Relaxed structures from a DFT study of SiH4 adsorbed on bare cubic TaN(100), distorted

They can include metastable forms and reference structures, such as a clean host or a free molecule. Learned potentials proposed many of the starting structures, and made any amorphous part.

A slab (4 H, 48 N, 1 Si and 48 Ta atoms), relaxed in RPBE with the first 32 atoms held:
101
Lattice="12.5552 0 0 0 12.5552 0 0 0 22.2596" pbc="T T F"
N 0 0 5.059
N 3.139 0 5.059
N 6.277 0 5.059
N 9.416 0 5.059
Ta 1.569 1.569 5.059
Ta 4.708 1.569 5.059
Ta 7.846 1.569 5.059
Ta 10.986 1.569 5.059
N 0 3.139 5.059
N 3.139 3.139 5.059
N 6.277 3.139 5.059
N 9.416 3.139 5.059
Ta 1.569 4.708 5.059
Ta 4.708 4.708 5.059
Ta 7.846 4.708 5.059
Ta 10.986 4.708 5.059
N 0 6.277 5.059
N 3.139 6.277 5.059
N 6.277 6.277 5.059
N 9.416 6.277 5.059
Ta 1.569 7.846 5.059
Ta 4.708 7.846 5.059
Ta 7.846 7.846 5.059
Ta 10.986 7.846 5.059
N 0 9.416 5.059
N 3.139 9.416 5.059
N 6.277 9.416 5.059
N 9.416 9.416 5.059
Ta 1.569 10.986 5.059
Ta 4.708 10.986 5.059
Ta 7.846 10.986 5.059
Ta 10.986 10.986 5.059
N 11.019 7.686 7.13
N 11.019 11.147 7.13
N 4.684 1.382 7.212
N 10.974 1.385 7.219
N 7.894 1.73 7.221
N 1.625 1.752 7.203
Ta 3.339 3.138 7.22
Ta 9.596 3.138 7.207
N 1.625 4.525 7.203
N 7.894 4.547 7.221
N 4.684 4.895 7.212
N 10.974 4.892 7.219
Ta 2.954 6.292 7.229
Ta 9.279 6.331 7.242
N 4.69 7.662 7.204
N 1.556 8.041 7.197
N 7.823 8.018 7.161
Ta 3.305 9.416 7.228
N 1.557 10.79 7.197
N 7.822 10.813 7.161
N 4.691 11.171 7.204
Ta 2.954 12.541 7.229
Ta 9.278 12.501 7.242
Ta 6.17 3.139 7.295
Ta 12.475 3.139 7.284
Ta 0.135 6.278 7.299
Ta 6.398 6.282 7.323
Ta 6.155 9.416 7.319
Ta 9.554 9.416 7.272
Ta 0.136 12.553 7.298
Ta 6.399 12.55 7.322
Ta 12.382 9.417 7.367
Ta 7.768 1.504 9.328
Ta 1.479 1.614 9.329
Ta 4.802 1.588 9.324
Ta 11.102 1.67 9.331
Ta 11.103 4.608 9.331
Ta 1.478 4.664 9.328
Ta 4.802 4.689 9.324
Ta 7.767 4.773 9.328
Ta 1.508 7.827 9.306
Ta 4.768 7.84 9.313
Ta 1.51 11.004 9.305
Ta 4.766 10.991 9.313
Ta 7.745 7.743 9.43
Ta 11.062 7.868 9.426
Ta 11.062 10.964 9.425
Ta 7.746 11.089 9.43
N 3.112 0.017 9.519
N 9.439 0.054 9.48
N 3.175 3.139 9.532
N 9.436 3.139 9.494
N 9.438 6.223 9.481
N 3.111 6.261 9.518
N 3.17 9.415 9.536
N 6.276 9.417 9.623
N 9.359 9.416 9.591
N 12.548 0.021 9.683
N 6.328 3.139 9.737
N 12.548 6.256 9.688
N 0.083 9.416 9.704
N 6.201 0.028 9.79
N 6.201 6.248 9.794
N 0.043 3.138 9.945
H 8.08 7.954 11.271
H 10.724 8.156 11.28
H 10.724 10.675 11.28
H 8.082 10.878 11.271
Si 9.434 9.417 11.479

A slab (48 N and 48 Ta atoms), relaxed in rev-vdW-DF2 with the first 32 atoms held:
96
Lattice="12.4534 0 0 0 12.4534 0 0 0 22.0792" pbc="T T F"
N 0 0 5.018
N 3.113 0 5.018
N 6.226 0 5.018
N 9.339 0 5.018
Ta 1.557 1.557 5.018
Ta 4.67 1.557 5.018
Ta 7.783 1.557 5.018
Ta 10.897 1.557 5.018
N 0 3.113 5.018
N 3.113 3.113 5.018
N 6.226 3.113 5.018
N 9.339 3.113 5.018
Ta 1.557 4.67 5.018
Ta 4.67 4.67 5.018
Ta 7.783 4.67 5.018
Ta 10.897 4.67 5.018
N 0 6.226 5.018
N 3.113 6.226 5.018
N 6.226 6.226 5.018
N 9.339 6.226 5.018
Ta 1.557 7.783 5.018
Ta 4.67 7.783 5.018
Ta 7.783 7.783 5.018
Ta 10.897 7.783 5.018
N 0 9.339 5.018
N 3.113 9.339 5.018
N 6.226 9.339 5.018
N 9.339 9.339 5.018
Ta 1.557 10.897 5.018
Ta 4.67 10.897 5.018
Ta 7.783 10.897 5.018
Ta 10.897 10.897 5.018
Ta 0.169 -0.001 7.167
Ta 6.392 -0.001 7.165
N 4.688 1.38 7.156
N 10.915 1.379 7.154
N 1.542 1.734 7.158
N 7.771 1.733 7.158
Ta 6.066 3.113 7.168
Ta 12.289 3.113 7.171
N 1.542 4.492 7.158
N 7.771 4.494 7.158
N 4.688 4.846 7.156
N 10.915 4.847 7.154
Ta 0.169 6.227 7.167
Ta 6.392 6.228 7.165
N 4.688 7.607 7.158
N 10.917 7.607 7.156
N 1.544 7.961 7.158
N 7.771 7.961 7.16
Ta 6.066 9.34 7.167
Ta 12.29 9.34 7.169
N 1.543 10.719 7.157
N 7.771 10.719 7.16
N 4.688 11.072 7.159
N 10.917 11.073 7.156
Ta 2.999 0 7.253
Ta 3.232 3.113 7.255
Ta 9.461 3.113 7.252
Ta 2.999 6.226 7.253
Ta 9.228 6.228 7.255
Ta 3.233 9.34 7.256
Ta 9.462 9.34 7.254
Ta 9.228 12.452 7.255
Ta 1.647 1.517 9.268
Ta 7.876 1.507 9.269
Ta 4.592 1.597 9.266
Ta 10.821 1.586 9.265
Ta 4.591 4.631 9.266
Ta 10.82 4.64 9.264
Ta 1.647 4.71 9.269
Ta 7.876 4.719 9.268
Ta 1.645 7.742 9.268
Ta 7.873 7.733 9.268
Ta 4.588 7.824 9.267
Ta 10.816 7.814 9.266
Ta 1.645 10.938 9.268
Ta 4.588 10.856 9.267
Ta 7.874 10.947 9.269
Ta 10.816 10.866 9.266
N 0.016 0.001 9.429
N 6.24 0 9.425
N 6.223 3.113 9.42
N 12.447 3.113 9.424
N 0.016 6.226 9.429
N 6.24 6.226 9.426
N 6.221 9.34 9.42
N 12.445 9.34 9.422
N 3.159 0 9.689
N 9.387 0 9.705
N 3.077 3.114 9.689
N 9.307 3.113 9.673
N 3.159 6.227 9.69
N 9.387 6.226 9.704
N 3.074 9.34 9.689
N 9.302 9.34 9.675

A slab (48 N and 48 Ta atoms), relaxed in vdW-DF2 with the first 32 atoms held:
96
Lattice="12.7711 0 0 0 12.7711 0 0 0 22.6424" pbc="T T F"
N 0 0 5.146
N 3.193 0 5.146
N 6.385 0 5.146
N 9.578 0 5.146
Ta 1.596 1.596 5.146
Ta 4.789 1.596 5.146
Ta 7.981 1.596 5.146
Ta 11.175 1.596 5.146
N 0 3.193 5.146
N 3.193 3.193 5.146
N 6.385 3.193 5.146
N 9.578 3.193 5.146
Ta 1.596 4.789 5.146
Ta 4.789 4.789 5.146
Ta 7.981 4.789 5.146
Ta 11.175 4.789 5.146
N 0 6.385 5.146
N 3.193 6.385 5.146
N 6.385 6.385 5.146
N 9.578 6.385 5.146
Ta 1.596 7.981 5.146
Ta 4.789 7.981 5.146
Ta 7.981 7.981 5.146
Ta 11.175 7.981 5.146
N 0 9.578 5.146
N 3.193 9.578 5.146
N 6.385 9.578 5.146
N 9.578 9.578 5.146
Ta 1.596 11.175 5.146
Ta 4.789 11.175 5.146
Ta 7.981 11.175 5.146
Ta 11.175 11.175 5.146
Ta 0.228 0.005 7.322
N 4.865 1.416 7.323
N 11.25 1.411 7.323
N 4.856 4.972 7.321
N 11.246 4.969 7.322
Ta 0.22 6.392 7.324
Ta 6.605 6.38 7.324
N 4.857 7.802 7.322
N 11.242 7.8 7.321
N 4.861 11.357 7.321
N 11.252 11.356 7.324
Ta 6.612 12.764 7.324
N 1.577 1.796 7.38
N 7.958 1.787 7.373
Ta 3.33 3.192 7.42
Ta 6.19 3.195 7.393
Ta 9.717 3.19 7.419
Ta 12.576 3.193 7.394
N 1.575 4.598 7.374
N 7.965 4.591 7.372
N 1.579 8.181 7.377
N 7.962 8.172 7.375
Ta 3.329 9.58 7.424
Ta 6.192 9.577 7.391
Ta 9.717 9.578 7.423
Ta 12.576 9.576 7.392
N 1.574 10.983 7.378
N 7.962 10.975 7.38
Ta 3.136 0.004 7.452
Ta 3.133 6.39 7.453
Ta 9.519 6.382 7.453
Ta 9.524 12.765 7.45
Ta 4.674 1.522 9.522
Ta 11.058 1.525 9.519
Ta 4.673 4.861 9.519
Ta 11.055 4.865 9.523
Ta 4.675 7.912 9.522
Ta 11.057 7.912 9.521
Ta 4.676 11.24 9.519
Ta 11.059 11.243 9.522
N 6.432 0.002 9.642
Ta 1.769 1.468 9.557
Ta 8.156 1.474 9.552
N 6.352 3.195 9.553
N 12.736 3.193 9.554
Ta 1.767 4.91 9.553
Ta 8.148 4.918 9.554
N 0.044 6.383 9.645
N 6.428 6.387 9.647
Ta 1.763 7.853 9.557
Ta 8.15 7.861 9.554
N 6.351 9.575 9.557
N 12.736 9.577 9.555
Ta 1.769 11.297 9.556
Ta 8.151 11.301 9.556
N 0.047 12.769 9.64
N 3.163 3.19 9.833
N 9.547 3.196 9.831
N 3.161 9.575 9.837
N 9.545 9.58 9.838
N 9.629 0 10.249
N 3.242 6.385 10.247
N 3.247 12.767 10.248
N 9.624 6.387 10.251

A slab (48 N and 48 Ta atoms), relaxed in RPBE with the first 32 atoms held:
96
Lattice="12.5552 0 0 0 12.5552 0 0 0 22.2596" pbc="T T F"
N 0 0 5.059
N 3.139 0 5.059
N 6.277 0 5.059
N 9.416 0 5.059
Ta 1.569 1.569 5.059
Ta 4.708 1.569 5.059
Ta 7.846 1.569 5.059
Ta 10.986 1.569 5.059
N 0 3.139 5.059
N 3.139 3.139 5.059
N 6.277 3.139 5.059
N 9.416 3.139 5.059
Ta 1.569 4.708 5.059
Ta 4.708 4.708 5.059
Ta 7.846 4.708 5.059
Ta 10.986 4.708 5.059
N 0 6.277 5.059
N 3.139 6.277 5.059
N 6.277 6.277 5.059
N 9.416 6.277 5.059
Ta 1.569 7.846 5.059
Ta 4.708 7.846 5.059
Ta 7.846 7.846 5.059
Ta 10.986 7.846 5.059
N 0 9.416 5.059
N 3.139 9.416 5.059
N 6.277 9.416 5.059
N 9.416 9.416 5.059
Ta 1.569 10.986 5.059
Ta 4.708 10.986 5.059
Ta 7.846 10.986 5.059
Ta 10.986 10.986 5.059
Ta 0.172 -0.001 7.232
Ta 6.45 -0.001 7.231
N 4.745 1.398 7.193
N 11.022 1.398 7.192
N 1.546 1.755 7.22
N 7.823 1.755 7.219
Ta 6.099 3.139 7.246
Ta 12.376 3.138 7.246
N 1.546 4.521 7.219
N 7.825 4.521 7.218
N 4.744 4.879 7.193
N 11.023 4.879 7.192
Ta 0.173 6.278 7.231
Ta 6.449 6.277 7.232
N 4.745 7.676 7.193
N 11.023 7.676 7.192
N 1.547 8.034 7.219
N 7.824 8.033 7.219
Ta 6.1 9.416 7.245
Ta 12.377 9.416 7.246
N 1.547 10.799 7.219
N 7.825 10.799 7.219
N 4.744 11.157 7.192
N 11.021 11.156 7.192
Ta 3.054 0 7.281
Ta 9.332 0 7.28
Ta 3.262 3.139 7.28
Ta 9.54 3.139 7.279
Ta 3.055 6.278 7.28
Ta 9.332 6.277 7.28
Ta 3.263 9.416 7.28
Ta 9.541 9.416 7.28
Ta 1.696 1.47 9.344
Ta 4.609 1.512 9.325
Ta 7.976 1.469 9.344
Ta 10.887 1.51 9.324
Ta 1.697 4.807 9.343
Ta 4.609 4.767 9.325
Ta 7.973 4.808 9.343
Ta 10.886 4.766 9.324
Ta 1.696 7.748 9.343
Ta 7.973 7.747 9.343
Ta 4.609 7.789 9.325
Ta 10.886 7.788 9.325
Ta 4.61 11.043 9.324
Ta 10.887 11.045 9.324
Ta 1.696 11.085 9.343
Ta 7.974 11.085 9.343
N 6.251 3.139 9.447
N 12.528 3.139 9.446
N 6.252 9.417 9.448
N 12.529 9.416 9.447
N 6.304 0 9.549
N 0.027 6.277 9.549
N 0.027 0 9.551
N 6.303 6.278 9.551
N 3.117 3.139 9.68
N 9.395 3.139 9.678
N 3.118 9.417 9.68
N 9.395 9.417 9.678
N 3.17 0 9.99
N 9.446 0 9.994
N 3.169 6.278 9.993
N 9.446 6.277 9.992
